Relaxed surfaces of Mg6VO8 (Fm-3m)

Miller indices refer to the conventional cell with roughly a = 8.5 Å. A slab's termination, or an adsorbate's site, needn't be the most stable one. Unless it was free, the lattice is the bulk crystal's, which may come from another functional.

A (110) slab (24 Mg, 32 O and 4 V atoms), relaxed in r2SCAN with the first 26 atoms held:
60
Lattice="5.9271 0 0 0 8.4287 0 0 0 26.4134" pbc="T T F"
O 1.327 0 10.348
O 4.533 0 10.382
Mg 2.898 0 11.725
V 5.861 0 11.725
O 5.861 1.959 11.725
O 2.898 2.107 11.725
Mg 2.898 4.214 11.725
O 2.898 6.321 11.725
O 5.861 6.47 11.725
O 1.263 0 13.068
O 4.469 0 13.102
Mg 1.399 2.107 13.207
Mg 4.363 2.107 13.207
Mg 1.399 6.321 13.207
Mg 4.363 6.321 13.207
O 1.536 4.214 13.345
O 4.257 4.214 13.311
Mg 5.828 0 14.688
O 5.828 2.107 14.688
O 2.865 2.256 14.688
V 2.865 4.214 14.688
Mg 5.828 4.214 14.688
O 2.865 6.173 14.688
O 5.828 6.321 14.688
O 4.193 4.214 16.032
O 1.472 4.214 16.066
O 4.281 4.214 7.407
Mg 4.371 2.236 7.463
O 1.473 4.214 7.465
Mg 4.371 6.193 7.463
V 2.705 4.214 8.556
O 5.784 2.012 8.78
O 2.945 2.357 8.79
Mg 5.825 4.214 8.833
O 2.945 6.072 8.79
O 5.784 6.417 8.78
Mg 5.894 0 8.892
O 1.541 4.214 10.077
Mg 1.429 2.095 10.175
O 4.294 4.214 10.173
Mg 1.429 6.333 10.175
Mg 4.391 2.203 10.309
Mg 4.391 6.226 10.309
Mg 1.378 2.032 16.111
Mg 1.378 6.397 16.111
O 1.286 0 16.238
Mg 4.34 2.1 16.236
Mg 4.34 6.328 16.236
O 4.457 0 16.34
Mg 2.84 4.214 17.515
Mg 2.809 0 17.579
O 5.856 1.856 17.626
O 2.776 2.201 17.638
O 2.776 6.227 17.638
O 5.856 6.573 17.626
V 5.62 0 17.863
O 1.267 0 19.008
O 4.386 0 18.951
Mg 1.358 1.979 18.951
Mg 1.358 6.45 18.951

A (110) slab (24 Mg, 32 O and 4 V atoms, net moment 2 μB), relaxed in r2SCAN with the first 41 atoms held:
60
Lattice="5.9271 0 0 0 8.4287 0 0 0 26.4134" pbc="T T F"
Mg 4.371 2.236 6.213
O 1.473 4.214 6.215
O 4.281 4.214 6.157
Mg 4.371 6.193 6.213
V 2.705 4.214 7.306
O 5.784 2.012 7.53
O 2.945 2.357 7.54
O 2.945 6.072 7.54
O 5.784 6.417 7.53
Mg 5.894 0 7.642
Mg 5.825 4.214 7.583
O 1.541 4.214 8.827
Mg 1.429 2.095 8.925
O 4.294 4.214 8.923
Mg 1.429 6.333 8.925
O 1.327 0 9.098
O 4.533 0 9.132
Mg 4.391 2.203 9.059
Mg 4.391 6.226 9.059
Mg 2.898 0 10.475
V 5.861 0 10.475
O 5.861 1.959 10.475
O 2.898 2.107 10.475
Mg 2.898 4.214 10.475
O 2.898 6.321 10.475
O 5.861 6.47 10.475
O 1.263 0 11.818
O 4.469 0 11.852
Mg 1.399 2.107 11.957
Mg 4.363 2.107 11.957
Mg 1.399 6.321 11.957
Mg 4.363 6.321 11.957
O 1.536 4.214 12.095
O 4.257 4.214 12.061
Mg 5.828 0 13.438
O 5.828 2.107 13.438
O 2.865 2.256 13.438
V 2.865 4.214 13.438
Mg 5.828 4.214 13.438
O 2.865 6.173 13.438
O 5.828 6.321 13.438
O 1.469 4.214 14.789
O 4.27 4.214 14.844
Mg 1.374 2.025 14.869
Mg 1.374 6.403 14.869
O 1.295 0 14.987
Mg 4.371 2.125 15.016
Mg 4.371 6.304 15.016
O 4.472 0 15.1
Mg 2.854 4.214 16.247
Mg 2.821 0 16.324
O 5.874 1.854 16.39
O 2.781 2.198 16.378
O 2.781 6.231 16.378
O 5.874 6.575 16.39
V 5.631 0 16.624
O 4.394 0 17.708
Mg 1.38 1.978 17.71
Mg 1.38 6.451 17.71
O 1.282 0 17.763

A (110) slab (24 Mg, 32 O and 4 V atoms), relaxed in r2SCAN with the first 41 atoms held:
60
Lattice="5.9271 0 0 0 8.4287 0 0 0 26.4134" pbc="T T F"
O 1.267 0 6.155
O 4.386 0 6.212
Mg 1.358 1.979 6.212
Mg 1.358 6.45 6.212
V 5.62 0 7.3
O 5.856 1.856 7.538
O 2.776 2.201 7.526
O 2.776 6.227 7.526
O 5.856 6.573 7.538
Mg 2.809 0 7.584
Mg 2.84 4.214 7.649
O 4.457 0 8.824
O 1.286 0 8.926
Mg 4.34 2.1 8.927
Mg 4.34 6.328 8.927
Mg 1.378 2.032 9.052
O 1.472 4.214 9.098
O 4.193 4.214 9.132
Mg 1.378 6.397 9.052
Mg 5.828 0 10.475
O 5.828 2.107 10.475
O 2.865 2.256 10.475
V 2.865 4.214 10.475
Mg 5.828 4.214 10.475
O 2.865 6.173 10.475
O 5.828 6.321 10.475
O 1.536 4.214 11.818
O 4.257 4.214 11.852
Mg 1.399 2.107 11.957
Mg 4.363 2.107 11.957
Mg 1.399 6.321 11.957
Mg 4.363 6.321 11.957
O 1.263 0 12.095
O 4.469 0 12.061
Mg 2.898 0 13.438
V 5.861 0 13.438
O 5.861 1.959 13.438
O 2.898 2.107 13.438
Mg 2.898 4.214 13.438
O 2.898 6.321 13.438
O 5.861 6.47 13.438
O 1.352 0 14.842
O 4.517 0 14.756
Mg 4.388 2.204 14.852
Mg 4.388 6.224 14.852
Mg 1.43 2.091 14.992
O 4.294 4.214 14.989
Mg 1.43 6.337 14.992
O 1.54 4.214 15.087
Mg 5.887 0 16.266
Mg 5.822 4.214 16.329
O 5.778 2.009 16.38
O 2.944 2.359 16.374
O 2.944 6.069 16.374
O 5.778 6.419 16.38
V 2.702 4.214 16.608
Mg 4.369 2.235 17.701
O 1.469 4.214 17.698
Mg 4.369 6.193 17.701
O 4.279 4.214 17.756

A (110) slab with OH added as an adsorbate (1 H, 24 Mg, 33 O and 4 V atoms, net moment 1 μB), relaxed in r2SCAN with the first 41 atoms held:
62
Lattice="5.9271 0 0 0 8.4287 0 0 0 26.4134" pbc="T T F"
Mg 4.371 2.236 6.213
O 1.473 4.214 6.215
O 4.281 4.214 6.157
Mg 4.371 6.193 6.213
V 2.705 4.214 7.306
O 5.784 2.012 7.53
O 2.945 2.357 7.54
O 2.945 6.072 7.54
O 5.784 6.417 7.53
Mg 5.894 0 7.642
Mg 5.825 4.214 7.583
O 1.541 4.214 8.827
Mg 1.429 2.095 8.925
O 4.294 4.214 8.923
Mg 1.429 6.333 8.925
O 1.327 0 9.098
O 4.533 0 9.132
Mg 4.391 2.203 9.059
Mg 4.391 6.226 9.059
Mg 2.898 0 10.475
V 5.861 0 10.475
O 5.861 1.959 10.475
O 2.898 2.107 10.475
Mg 2.898 4.214 10.475
O 2.898 6.321 10.475
O 5.861 6.47 10.475
O 1.263 0 11.818
O 4.469 0 11.852
Mg 1.399 2.107 11.957
Mg 4.363 2.107 11.957
Mg 1.399 6.321 11.957
Mg 4.363 6.321 11.957
O 1.536 4.214 12.095
O 4.257 4.214 12.061
Mg 5.828 0 13.438
O 5.828 2.107 13.438
O 2.865 2.256 13.438
V 2.865 4.214 13.438
Mg 5.828 4.214 13.438
O 2.865 6.173 13.438
O 5.828 6.321 13.438
Mg 1.399 2.004 14.845
O 1.479 4.214 14.755
O 4.254 4.214 14.84
Mg 1.399 6.425 14.845
O 1.297 0 14.985
Mg 4.358 2.122 15
Mg 4.358 6.307 15
O 4.495 0 15.108
Mg 2.831 0 16.335
Mg 2.785 4.214 16.277
O 5.882 1.863 16.382
O 2.81 2.174 16.358
O 2.81 6.255 16.358
O 5.882 6.565 16.382
V 5.65 0 16.62
H 0.506 4.214 17.34
O 4.425 0 17.719
Mg 1.396 2.057 17.669
Mg 1.396 6.372 17.669
O 1.296 0 17.763
O 1.323 4.214 17.866

A (110) slab with OH added as an adsorbate (1 H, 24 Mg, 33 O and 4 V atoms, net moment 1 μB), relaxed in r2SCAN with the first 41 atoms held:
62
Lattice="5.9271 0 0 0 8.4287 0 0 0 26.4134" pbc="T T F"
O 1.267 0 6.155
O 4.386 0 6.212
Mg 1.358 1.979 6.212
Mg 1.358 6.45 6.212
V 5.62 0 7.3
O 5.856 1.856 7.538
O 2.776 2.201 7.526
O 2.776 6.227 7.526
O 5.856 6.573 7.538
Mg 2.809 0 7.584
Mg 2.84 4.214 7.649
O 4.457 0 8.824
O 1.286 0 8.926
Mg 4.34 2.1 8.927
Mg 4.34 6.328 8.927
Mg 1.378 2.032 9.052
O 1.472 4.214 9.098
O 4.193 4.214 9.132
Mg 1.378 6.397 9.052
Mg 5.828 0 10.475
O 5.828 2.107 10.475
O 2.865 2.256 10.475
V 2.865 4.214 10.475
Mg 5.828 4.214 10.475
O 2.865 6.173 10.475
O 5.828 6.321 10.475
O 1.536 4.214 11.818
O 4.257 4.214 11.852
Mg 1.399 2.107 11.957
Mg 4.363 2.107 11.957
Mg 1.399 6.321 11.957
Mg 4.363 6.321 11.957
O 1.263 0 12.095
O 4.469 0 12.061
Mg 2.898 0 13.438
V 5.861 0 13.438
O 5.861 1.959 13.438
O 2.898 2.107 13.438
Mg 2.898 4.214 13.438
O 2.898 6.321 13.438
O 5.861 6.47 13.438
O 4.5 0 14.747
Mg 4.4 2.219 14.842
Mg 4.4 6.209 14.842
O 1.334 0 14.861
Mg 1.431 2.085 15.002
O 4.294 4.214 14.991
Mg 1.431 6.343 15.002
O 1.566 4.214 15.102
Mg 5.796 0 16.286
Mg 5.832 4.214 16.337
O 5.808 2.043 16.357
O 2.955 2.35 16.38
O 2.955 6.078 16.38
O 5.807 6.386 16.357
V 2.724 4.214 16.616
H 3.506 0 17.343
Mg 4.395 2.159 17.669
O 1.497 4.214 17.714
Mg 4.395 6.27 17.669
O 4.293 4.214 17.764
O 4.326 0 17.865

A (110) slab with OH added as an adsorbate (1 H, 24 Mg, 33 O and 4 V atoms, net moment 1 μB), relaxed in r2SCAN with the first 41 atoms held:
62
Lattice="5.9271 0 0 0 8.4287 0 0 0 26.4134" pbc="T T F"
Mg 4.371 2.236 6.213
O 1.473 4.214 6.215
O 4.281 4.214 6.157
Mg 4.371 6.193 6.213
V 2.705 4.214 7.306
O 5.784 2.012 7.53
O 2.945 2.357 7.54
O 2.945 6.072 7.54
O 5.784 6.417 7.53
Mg 5.894 0 7.642
Mg 5.825 4.214 7.583
O 1.541 4.214 8.827
Mg 1.429 2.095 8.925
O 4.294 4.214 8.923
Mg 1.429 6.333 8.925
O 1.327 0 9.098
O 4.533 0 9.132
Mg 4.391 2.203 9.059
Mg 4.391 6.226 9.059
Mg 2.898 0 10.475
V 5.861 0 10.475
O 5.861 1.959 10.475
O 2.898 2.107 10.475
Mg 2.898 4.214 10.475
O 2.898 6.321 10.475
O 5.861 6.47 10.475
O 1.263 0 11.818
O 4.469 0 11.852
Mg 1.399 2.107 11.957
Mg 4.363 2.107 11.957
Mg 1.399 6.321 11.957
Mg 4.363 6.321 11.957
O 1.536 4.214 12.095
O 4.257 4.214 12.061
Mg 5.828 0 13.438
O 5.828 2.107 13.438
O 2.865 2.256 13.438
V 2.865 4.214 13.438
Mg 5.828 4.214 13.438
O 2.865 6.173 13.438
O 5.828 6.321 13.438
Mg 1.395 2.007 14.846
O 1.504 4.233 14.775
Mg 1.397 6.426 14.846
O 4.274 4.216 14.853
O 1.297 0.002 14.981
Mg 4.365 2.129 15.006
Mg 4.368 6.302 15.001
O 4.497 0.002 15.112
Mg 2.828 0 16.336
O 2.803 2.172 16.347
Mg 2.845 4.216 16.286
O 2.808 6.263 16.349
O 5.881 1.865 16.383
O 5.881 6.57 16.385
V 5.648 0.001 16.626
O 4.421 0.004 17.726
Mg 1.387 2.081 17.652
Mg 1.389 6.35 17.652
O 1.292 0.003 17.765
O 1.712 4.22 18.151
H 2.32 4.22 18.899

A (110) slab with OH added as an adsorbate (1 H, 24 Mg, 33 O and 4 V atoms, net moment 1 μB), relaxed in r2SCAN with the first 41 atoms held:
62
Lattice="5.9271 0 0 0 8.4287 0 0 0 26.4134" pbc="T T F"
O 1.267 0 6.155
O 4.386 0 6.212
Mg 1.358 1.979 6.212
Mg 1.358 6.45 6.212
V 5.62 0 7.3
O 5.856 1.856 7.538
O 2.776 2.201 7.526
O 2.776 6.227 7.526
O 5.856 6.573 7.538
Mg 2.809 0 7.584
Mg 2.84 4.214 7.649
O 4.457 0 8.824
O 1.286 0 8.926
Mg 4.34 2.1 8.927
Mg 4.34 6.328 8.927
Mg 1.378 2.032 9.052
O 1.472 4.214 9.098
O 4.193 4.214 9.132
Mg 1.378 6.397 9.052
Mg 5.828 0 10.475
O 5.828 2.107 10.475
O 2.865 2.256 10.475
V 2.865 4.214 10.475
Mg 5.828 4.214 10.475
O 2.865 6.173 10.475
O 5.828 6.321 10.475
O 1.536 4.214 11.818
O 4.257 4.214 11.852
Mg 1.399 2.107 11.957
Mg 4.363 2.107 11.957
Mg 1.399 6.321 11.957
Mg 4.363 6.321 11.957
O 1.263 0 12.095
O 4.469 0 12.061
Mg 2.898 0 13.438
V 5.861 0 13.438
O 5.861 1.959 13.438
O 2.898 2.107 13.438
Mg 2.898 4.214 13.438
O 2.898 6.321 13.438
O 5.861 6.47 13.438
O 4.511 0.005 14.761
Mg 4.398 2.217 14.84
Mg 4.398 6.213 14.84
O 1.34 0.001 14.85
Mg 1.431 2.088 14.997
O 4.289 4.215 14.992
Mg 1.431 6.342 14.998
O 1.562 4.215 15.104
Mg 5.845 0.001 16.291
O 5.801 2.043 16.349
Mg 5.826 4.215 16.34
O 5.8 6.387 16.348
O 2.949 2.352 16.379
O 2.949 6.079 16.379
V 2.721 4.215 16.619
Mg 4.382 2.134 17.649
Mg 4.381 6.295 17.649
O 1.492 4.215 17.72
O 4.287 4.215 17.766
O 4.705 0.001 18.151
H 5.307 0.001 18.903

A (110) slab (24 Mg, 32 O and 4 V atoms), relaxed in HSE06+D4 with the first 41 atoms held:
60
Lattice="5.9271 0 0 0 8.4287 0 0 0 26.4134" pbc="T T F"
Mg 4.371 2.236 6.213
O 1.473 4.214 6.215
O 4.281 4.214 6.157
Mg 4.371 6.193 6.213
V 2.705 4.214 7.306
O 5.784 2.012 7.53
O 2.945 2.357 7.54
O 2.945 6.072 7.54
O 5.784 6.417 7.53
Mg 5.894 0 7.642
Mg 5.825 4.214 7.583
O 1.541 4.214 8.827
Mg 1.429 2.095 8.925
O 4.294 4.214 8.923
Mg 1.429 6.333 8.925
O 1.327 0 9.098
O 4.533 0 9.132
Mg 4.391 2.203 9.059
Mg 4.391 6.226 9.059
Mg 2.898 0 10.475
V 5.861 0 10.475
O 5.861 1.959 10.475
O 2.898 2.107 10.475
Mg 2.898 4.214 10.475
O 2.898 6.321 10.475
O 5.861 6.47 10.475
O 1.263 0 11.818
O 4.469 0 11.852
Mg 1.399 2.107 11.957
Mg 4.363 2.107 11.957
Mg 1.399 6.321 11.957
Mg 4.363 6.321 11.957
O 1.536 4.214 12.095
O 4.257 4.214 12.061
Mg 5.828 0 13.438
O 5.828 2.107 13.438
O 2.865 2.256 13.438
V 2.865 4.214 13.438
Mg 5.828 4.214 13.438
O 2.865 6.173 13.438
O 5.828 6.321 13.438
O 1.538 4.215 14.739
Mg 1.396 2.005 14.834
O 4.287 4.214 14.825
Mg 1.396 6.424 14.834
O 1.303 0 14.956
Mg 4.362 2.125 14.973
Mg 4.362 6.304 14.973
O 4.48 0 15.079
Mg 2.896 4.214 16.248
Mg 2.823 0 16.29
O 5.88 1.839 16.349
O 5.88 6.59 16.349
O 2.787 2.203 16.354
O 2.787 6.226 16.354
V 5.631 0 16.576
O 1.286 0 17.712
O 4.427 0 17.661
Mg 1.378 1.976 17.664
Mg 1.379 6.454 17.664

A (110) slab with OH added as an adsorbate (1 H, 24 Mg, 33 O and 4 V atoms, net moment 1 μB), relaxed in HSE06+D4 with the first 41 atoms held:
62
Lattice="5.9271 0 0 0 8.4287 0 0 0 26.4134" pbc="T T F"
Mg 4.371 2.236 6.213
O 1.473 4.214 6.215
O 4.281 4.214 6.157
Mg 4.371 6.193 6.213
V 2.705 4.214 7.306
O 5.784 2.012 7.53
O 2.945 2.357 7.54
O 2.945 6.072 7.54
O 5.784 6.417 7.53
Mg 5.894 0 7.642
Mg 5.825 4.214 7.583
O 1.541 4.214 8.827
Mg 1.429 2.095 8.925
O 4.294 4.214 8.923
Mg 1.429 6.333 8.925
O 1.327 0 9.098
O 4.533 0 9.132
Mg 4.391 2.203 9.059
Mg 4.391 6.226 9.059
Mg 2.898 0 10.475
V 5.861 0 10.475
O 5.861 1.959 10.475
O 2.898 2.107 10.475
Mg 2.898 4.214 10.475
O 2.898 6.321 10.475
O 5.861 6.47 10.475
O 1.263 0 11.818
O 4.469 0 11.852
Mg 1.399 2.107 11.957
Mg 4.363 2.107 11.957
Mg 1.399 6.321 11.957
Mg 4.363 6.321 11.957
O 1.536 4.214 12.095
O 4.257 4.214 12.061
Mg 5.828 0 13.438
O 5.828 2.107 13.438
O 2.865 2.256 13.438
V 2.865 4.214 13.438
Mg 5.828 4.214 13.438
O 2.865 6.173 13.438
O 5.828 6.321 13.438
O 1.514 4.214 14.729
Mg 1.406 1.989 14.824
O 4.267 4.214 14.839
Mg 1.406 6.439 14.824
O 1.302 0 14.961
Mg 4.363 2.129 14.984
Mg 4.363 6.3 14.984
O 4.505 0 15.093
Mg 2.836 0 16.298
O 2.816 2.17 16.332
Mg 2.803 4.214 16.262
O 2.816 6.258 16.333
O 5.889 1.852 16.354
O 5.889 6.577 16.354
V 5.655 0 16.585
H 0.519 4.214 17.305
Mg 1.402 2.049 17.629
Mg 1.402 6.379 17.628
O 1.3 0 17.721
O 4.457 0 17.679
O 1.335 4.214 17.828
